Relaxed structures: Fm-3m Li2Te(110) on P63/mmc InGaO3(10-12)

3 cells of Li2Te(110) on 2 of InGaO3(10-12), with [001] along [1-210]; the film is strained by +2.5% and −3.1% in the plane and +0.0% along its normal. The learned potential PET-MAD placed the film on the substrate, for up to three pairs of terminations. DFT then relaxed up to 6 Å on each side of the interface, with the rest of the substrate held and the rest of the film rigid, and the same atoms of each slab alone.

The interface (28 Ga, 28 In, 48 Li, 84 O and 24 Te atoms), relaxed in r2SCAN+rVV10:
212
Lattice="6.643 0 0 0 13.3323 0 0 0 50.4" pbc="T T F"
O 1.644 6.358 7.397
O 4.965 6.358 7.397
O 1.664 2.352 7.683
O 4.986 2.352 7.683
O 3.318 10.963 8.169
O 6.639 10.963 8.169
Ga 0.003 2.117 8.343
Ga 3.325 2.117 8.343
In 3.307 5.934 8.441
In 6.628 5.934 8.441
In 1.659 12.188 8.822
In 4.98 12.188 8.822
O -0.001 0.28 8.996
O 3.321 0.28 8.996
Ga 0 9.484 9.289
Ga 3.322 9.484 9.289
O 3.319 7.758 9.863
O 6.641 7.758 9.863
O 0.001 3.117 9.983
O 3.323 3.117 9.983
O 1.665 5.364 9.961
O 4.987 5.364 9.961
O 1.662 10.02 10.046
O 4.983 10.02 10.046
Ga 1.662 3.62 10.783
Ga 4.984 3.62 10.783
O 1.662 12.451 10.97
O 4.983 12.451 10.97
In 1.659 7.049 11.233
In 4.981 7.049 11.233
In 0.001 0.505 11.264
In 3.322 0.505 11.264
O 1.663 1.823 11.673
O 4.984 1.823 11.673
Ga 1.661 10.677 11.825
Ga 4.983 10.677 11.825
O 1.661 8.874 12.519
O 4.982 8.874 12.519
O 1.66 4.423 12.561
O 4.982 4.423 12.561
O 0 6.609 12.555
O 3.321 6.609 12.555
O 0.001 11.049 12.618
O 3.322 11.049 12.618
O 0 0.339 13.449
O 3.322 0.339 13.449
Ga 0 4.827 13.428
Ga 3.322 4.827 13.428
In 1.661 1.701 13.861
In 4.982 1.701 13.861
In 0 8.367 13.861
In 3.322 8.367 13.861
O 0 3.063 14.272
O 3.322 3.063 14.272
Ga 0 11.907 14.293
Ga 3.322 11.907 14.293
O 0 10.143 15.137
O 3.322 10.143 15.137
O 0 5.655 15.158
O 3.322 5.655 15.158
O 1.661 7.832 15.179
O 4.982 7.832 15.179
O 1.661 12.321 15.158
O 4.982 12.321 15.158
O 1.661 1.58 16.044
O 4.982 1.58 16.044
Ga 1.661 6.069 16.023
Ga 4.982 6.069 16.023
In 0 2.942 16.455
In 3.322 2.942 16.455
In 1.661 9.608 16.455
In 4.982 9.608 16.455
O 1.661 4.305 16.867
O 4.982 4.305 16.867
Ga 1.661 13.148 16.888
Ga 4.982 13.148 16.888
O 1.661 11.385 17.732
O 4.982 11.385 17.732
O 0 0.23 17.753
O 3.322 0.23 17.753
O 1.661 6.896 17.753
O 4.982 6.896 17.753
O 0 9.074 17.774
O 3.322 9.074 17.774
O 0 2.821 18.639
O 3.322 2.821 18.639
Ga 0 7.31 18.618
Ga 3.322 7.31 18.618
In 1.661 4.184 19.05
In 4.982 4.184 19.05
In 0 10.85 19.05
In 3.322 10.85 19.05
Ga 0 1.057 19.483
Ga 3.322 1.057 19.483
O 0 5.546 19.462
O 3.322 5.546 19.462
O 1.661 1.512 20.3
O 4.978 1.502 20.305
O 0.031 8.144 20.33
O 3.327 8.145 20.322
O 3.322 12.61 20.333
O 1.662 10.315 20.386
O 4.985 10.325 20.379
O 6.633 12.61 20.355
Ga 4.993 8.572 21.147
Ga 1.692 8.542 21.195
O 1.653 4.073 21.276
O 4.986 4.082 21.268
In 3.319 5.449 21.636
In 0.027 5.48 21.618
In 1.669 12.071 21.668
In 4.963 12.085 21.679
O 5.002 6.802 21.94
Ga 1.654 2.272 22.078
Ga 4.942 2.291 22.059
O 1.677 6.811 22.1
O 1.65 0.508 22.785
O 4.919 0.535 22.815
O 6.607 2.647 22.948
O 1.722 9.301 22.942
O 5.014 9.262 22.935
O 3.301 2.659 23.005
O 0.003 11.491 23.076
O 3.328 11.532 23.057
Ga 0.05 9.735 23.677
O 3.404 5.465 23.806
O 6.629 5.57 23.869
Ga 3.3 9.868 23.939
In 5.047 7 24.061
In 6.531 0.12 24.19
In 3.222 0.095 24.347
In 1.762 6.838 24.375
Ga 6.577 3.777 24.451
Ga 3.283 3.738 24.573
O 3.475 8.149 24.748
O 0.049 8.262 24.874
O 1.562 3.541 25.197
O 4.982 3.566 25.298
O 1.467 0.114 25.4
O 4.933 12.996 25.374
Te 2.626 10.606 26.605
Li 3.954 8.344 26.712
Li 0.724 8.507 26.727
Li 1.418 3.658 27.085
Li 4.673 3.72 27.126
Te 2.537 6.135 27.114
Li 4.588 12.892 27.114
Li 1.328 13.038 27.134
Te 3.062 1.707 27.568
Te 6.002 8.386 29.183
Li 4.407 10.598 29.247
Li 4.42 6.136 29.317
Li 1.121 10.512 29.3
Li 1.171 1.701 29.436
Te 6.187 3.97 29.375
Li 1.053 6.216 29.394
Te 6.198 12.731 29.374
Li 4.683 1.694 29.587
Te 2.816 1.696 31.634
Li 1.136 3.918 31.634
Li 4.494 3.918 31.636
Te 2.816 6.14 31.634
Li 1.136 8.362 31.634
Li 4.494 8.362 31.636
Te 2.816 10.585 31.634
Li 1.136 12.806 31.634
Li 4.494 12.806 31.636
Li 1.173 1.696 33.928
Li 4.458 1.696 33.926
Te 6.138 3.918 33.925
Li 1.173 6.14 33.928
Li 4.458 6.14 33.926
Te 6.138 8.362 33.925
Li 1.173 10.584 33.928
Li 4.458 10.585 33.926
Te 6.138 12.806 33.925
Te 2.816 1.696 36.217
Li 1.136 3.918 36.217
Li 4.494 3.918 36.219
Te 2.816 6.14 36.217
Li 1.136 8.362 36.217
Li 4.494 8.362 36.219
Te 2.816 10.585 36.217
Li 1.136 12.806 36.217
Li 4.494 12.806 36.219
Li 1.173 1.696 38.511
Li 4.458 1.696 38.509
Te 6.138 3.918 38.508
Li 1.173 6.14 38.511
Li 4.458 6.14 38.509
Te 6.138 8.362 38.508
Li 1.173 10.584 38.511
Li 4.458 10.585 38.509
Te 6.138 12.806 38.508
Te 2.814 1.695 40.819
Li 1.106 3.918 40.79
Li 4.513 3.916 40.785
Te 2.814 6.139 40.819
Li 1.106 8.362 40.79
Li 4.513 8.36 40.785
Te 2.814 10.583 40.819
Li 1.106 12.806 40.79
Li 4.513 12.804 40.785
Li 0.959 1.694 42.893
Li 4.665 1.697 42.89
Li 0.959 6.138 42.893
Li 4.665 6.141 42.89
Li 0.959 10.582 42.893
Li 4.665 10.585 42.89
Te 6.133 3.916 43.05
Te 6.133 8.36 43.05
Te 6.133 12.805 43.05

The strained slab of Fm-3m Li2Te(110) alone (48 Li and 24 Te atoms), relaxed in r2SCAN+rVV10:
72
Lattice="6.643 0 0 0 13.3323 0 0 0 30.24" pbc="T T F"
Te 2.811 1.7 7.143
Te 2.81 6.145 7.143
Te 2.81 10.589 7.143
Li 1.337 3.924 7.303
Li 4.279 3.923 7.312
Li 1.339 8.369 7.308
Li 4.28 8.367 7.308
Li 1.339 12.813 7.31
Li 4.282 12.81 7.304
Li 1.192 1.701 9.406
Li 4.435 1.699 9.402
Te 6.134 3.923 9.376
Li 1.188 6.143 9.404
Li 4.431 6.146 9.404
Te 6.134 8.367 9.375
Li 1.19 10.587 9.405
Li 4.433 10.59 9.402
Te 6.134 12.811 9.375
Te 2.814 1.702 11.682
Li 1.135 3.924 11.682
Li 4.492 3.923 11.684
Te 2.814 6.146 11.682
Li 1.135 8.368 11.682
Li 4.492 8.367 11.684
Te 2.814 10.59 11.682
Li 1.135 12.812 11.682
Li 4.492 12.811 11.684
Li 1.171 1.701 13.976
Li 4.456 1.702 13.974
Te 6.136 3.924 13.973
Li 1.171 6.145 13.976
Li 4.456 6.146 13.974
Te 6.136 8.368 13.973
Li 1.171 10.589 13.976
Li 4.456 10.59 13.974
Te 6.136 12.812 13.973
Te 2.814 1.702 16.265
Li 1.135 3.924 16.265
Li 4.492 3.923 16.267
Te 2.814 6.146 16.265
Li 1.135 8.368 16.265
Li 4.492 8.367 16.267
Te 2.814 10.59 16.265
Li 1.135 12.812 16.265
Li 4.492 12.811 16.267
Li 1.171 1.701 18.559
Li 4.456 1.702 18.557
Te 6.136 3.924 18.556
Li 1.171 6.145 18.559
Li 4.456 6.146 18.557
Te 6.136 8.368 18.556
Li 1.171 10.589 18.559
Li 4.456 10.59 18.557
Te 6.136 12.812 18.556
Li 1.104 3.923 20.838
Li 4.511 3.921 20.833
Li 1.104 8.367 20.838
Li 4.511 8.365 20.833
Li 1.104 12.811 20.838
Li 4.511 12.809 20.833
Te 2.812 1.7 20.867
Te 2.812 6.144 20.867
Te 2.812 10.588 20.867
Li 0.957 1.7 22.941
Li 4.664 1.702 22.938
Li 0.957 6.144 22.941
Li 4.664 6.146 22.938
Li 0.957 10.588 22.941
Li 4.664 10.59 22.938
Te 6.131 3.922 23.097
Te 6.131 8.366 23.097
Te 6.131 12.81 23.097
